Relaxed structures: Sb2Te2Se on WS2

In the stack, the two sheets are strained by up to about 3% to share a cell.

The stack (S14Sb8Se4Te8W7), relaxed in r2SCAN+rVV10:
41
Lattice="8.3846 0 0 4.1923 7.2613 0 0 0 27.7123" pbc="T T F"
S 3.593 0.691 6.999
S 8.985 1.729 6.996
S 5.99 2.767 6.999
S 2.994 3.804 6.999
S 8.384 4.841 7
S 5.39 5.877 6.997
S 10.78 6.916 6.996
W 5.39 1.039 8.562
W 2.397 2.073 8.564
W 7.788 3.112 8.563
W 4.79 4.149 8.564
W 10.181 5.188 8.564
W 7.185 6.223 8.565
W 4.192 7.26 8.558
S 3.593 0.691 10.133
S 8.985 1.723 10.122
S 5.993 2.767 10.129
S 2.993 3.805 10.133
S 8.385 4.841 10.135
S 5.385 5.877 10.127
S 10.781 6.921 10.119
Te 4.5 2.591 13.657
Te 8.692 2.596 13.662
Te 6.604 6.223 13.658
Te 10.791 6.214 13.664
Sb 0.311 0.17 15.399
Sb 4.5 0.17 15.397
Sb 2.407 3.802 15.398
Sb 6.6 3.801 15.397
Se 2.406 1.378 17.184
Se 6.6 1.381 17.184
Se 4.502 5.012 17.185
Se 8.694 5.011 17.185
Sb 4.502 2.59 18.979
Sb 8.694 2.59 18.978
Sb 6.598 6.221 18.977
Sb 10.791 6.221 18.978
Te 0.31 0.17 20.71
Te 4.502 0.17 20.71
Te 2.407 3.801 20.71
Te 6.598 3.8 20.71
